Relaxed structures from a DFT study of H at the Σ13 (510)[001] symmetric tilt grain boundary in bcc Mo

They can include metastable forms and reference structures, such as a clean host or a free molecule. Learned potentials proposed many of the starting structures, and made any amorphous part.

A bicrystal and its third vector (HMo126), relaxed in r2SCAN:
127
Lattice="4.7262 8.0329 0.0006 -4.7262 8.0329 -0.0008 0.0037 -0.0003 26.4273" pbc="T T T"
Mo -3.15 6.822 -0.001
Mo 0.001 6.823 0
Mo 3.152 6.822 0
Mo -3.149 9.972 -0.001
Mo 0.001 9.973 0
Mo 3.152 9.972 0
Mo 0.002 3.778 1.27
Mo -1.573 11.811 1.27
Mo 1.577 11.811 1.27
Mo 0.002 0.577 1.608
Mo -1.573 8.61 1.608
Mo 1.577 8.61 1.608
Mo -1.573 5.628 2.197
Mo 1.577 5.628 2.197
Mo 0.002 13.661 2.198
Mo -3.149 10.49 2.979
Mo 0.002 10.49 2.98
Mo 3.153 10.49 2.98
Mo -3.149 7.41 3.461
Mo 0.002 7.41 3.461
Mo 3.153 7.41 3.462
Mo 0.002 4.346 4.177
Mo -1.573 12.379 4.176
Mo 1.578 12.379 4.176
Mo 0.002 1.226 4.744
Mo -1.573 9.26 4.745
Mo 1.578 9.26 4.745
Mo -1.573 6.183 5.334
Mo 1.578 6.183 5.335
Mo 0.002 14.215 5.334
Mo -1.573 3.086 5.994
Mo 1.577 3.086 5.994
Mo 0.002 11.119 5.996
Mo -3.149 8.033 6.603
Mo 0.002 8.033 6.603
Mo 3.153 8.033 6.604
Mo 0.002 4.948 7.209
Mo -1.572 12.981 7.21
Mo 1.577 12.981 7.21
Mo 0.002 1.851 7.867
Mo -1.573 9.884 7.87
Mo 1.578 9.884 7.87
Mo -1.573 6.807 8.459
Mo 1.578 6.807 8.459
Mo 0.002 14.84 8.459
Mo -1.575 3.689 9.025
Mo 1.579 3.689 9.025
Mo 0.002 11.722 9.03
Mo -3.146 8.654 9.745
Mo 0.002 8.657 9.747
Mo 3.151 8.654 9.745
Mo -3.147 5.573 10.23
Mo 0.002 5.577 10.225
Mo 3.151 5.573 10.231
Mo 0.001 2.418 10.986
Mo -1.573 10.44 11.005
Mo 1.575 10.441 11.006
Mo -1.568 7.451 11.596
Mo 1.575 7.452 11.597
Mo 0.003 15.487 11.591
Mo -1.581 4.264 11.934
Mo 1.583 4.265 11.933
Mo 0 12.297 11.944
Mo -3.145 6.114 13.212
Mo 0.005 6.089 13.213
Mo 3.155 6.114 13.214
Mo 0.005 9.247 13.215
Mo -3.139 9.281 13.211
Mo 3.149 9.28 13.214
H 0.005 2.384 13.286
Mo -1.574 4.265 14.491
Mo 1.592 4.265 14.49
Mo 0.01 12.297 14.483
Mo -1.566 7.453 14.828
Mo 1.579 7.452 14.829
Mo 0.007 15.482 14.839
Mo 0.008 2.414 15.439
Mo -1.565 10.441 15.423
Mo 1.582 10.441 15.423
Mo -3.141 5.572 16.196
Mo 0.008 5.575 16.2
Mo 3.156 5.572 16.197
Mo -3.141 8.653 16.681
Mo 0.007 8.656 16.68
Mo 3.156 8.653 16.682
Mo -1.569 3.688 17.401
Mo 1.585 3.688 17.401
Mo 0.008 11.721 17.397
Mo -1.568 6.806 17.967
Mo 1.583 6.806 17.967
Mo 0.008 14.839 17.969
Mo 0.008 1.85 18.56
Mo -1.568 9.883 18.557
Mo 1.583 9.883 18.557
Mo 0.008 4.947 19.217
Mo -1.567 12.98 19.217
Mo 1.582 12.98 19.217
Mo -3.143 8.032 19.823
Mo 0.008 8.032 19.824
Mo 3.159 8.032 19.823
Mo -1.567 3.085 20.432
Mo 1.583 3.085 20.432
Mo 0.008 11.118 20.431
Mo -1.568 6.182 21.092
Mo 1.583 6.182 21.092
Mo 0.008 14.214 21.093
Mo 0.008 1.225 21.682
Mo -1.568 9.259 21.682
Mo 1.583 9.259 21.682
Mo 0.008 4.346 22.25
Mo -1.568 12.378 22.251
Mo 1.583 12.378 22.251
Mo -3.143 7.409 22.965
Mo 0.008 7.409 22.966
Mo 3.159 7.409 22.967
Mo -3.143 10.489 23.446
Mo 0.008 10.489 23.447
Mo 3.159 10.489 23.447
Mo -1.567 5.627 24.229
Mo 1.583 5.627 24.23
Mo 0.008 13.66 24.229
Mo 0.008 0.576 24.819
Mo -1.567 8.609 24.819
Mo 1.583 8.609 24.819
Mo 0.008 3.777 25.156
Mo -1.568 11.81 25.157
Mo 1.583 11.81 25.157

A bicrystal and its third vector (HMo42), relaxed in r2SCAN:
43
Lattice="3.1508 0 -0.0002 -1.5754 8.0329 0.0012 -0.0017 0.0037 26.4643" pbc="T T T"
Mo 1.576 1.941 0.005
Mo 0.001 6.823 0.005
Mo -0.002 3.778 1.276
Mo -0.001 0.578 1.613
Mo 1.574 5.629 2.202
Mo 1.574 2.457 2.984
Mo -0.001 7.409 3.465
Mo -0.001 4.347 4.182
Mo -0.001 1.226 4.75
Mo 1.574 6.182 5.339
Mo 1.574 3.086 5.998
Mo -0.001 8.032 6.61
Mo -0.001 4.948 7.219
Mo -0.001 1.85 7.869
Mo 1.574 6.807 8.462
Mo 1.575 3.691 9.03
Mo 1.574 0.615 9.752
Mo -0.001 5.57 10.247
Mo -0.001 2.418 10.976
Mo 1.574 7.447 11.598
Mo 1.574 4.285 11.959
H -0.001 2.424 13.038
Mo 1.574 1.298 13.245
Mo -0.001 6.13 13.242
Mo 1.574 4.279 14.526
Mo 1.574 7.454 14.876
Mo -0.001 2.426 15.492
Mo -0.001 5.578 16.232
Mo 1.574 0.625 16.719
Mo 1.574 3.697 17.445
Mo 1.574 6.813 18.011
Mo -0.001 1.856 18.603
Mo -0.002 4.954 19.258
Mo 1.574 0.006 19.864
Mo 1.574 3.092 20.476
Mo 1.574 6.189 21.136
Mo -0.002 1.232 21.724
Mo -0.002 4.353 22.292
Mo -0.002 7.416 23.008
Mo 1.574 2.464 23.489
Mo 1.574 5.635 24.273
Mo -0.002 0.585 24.861
Mo -0.001 3.785 25.198
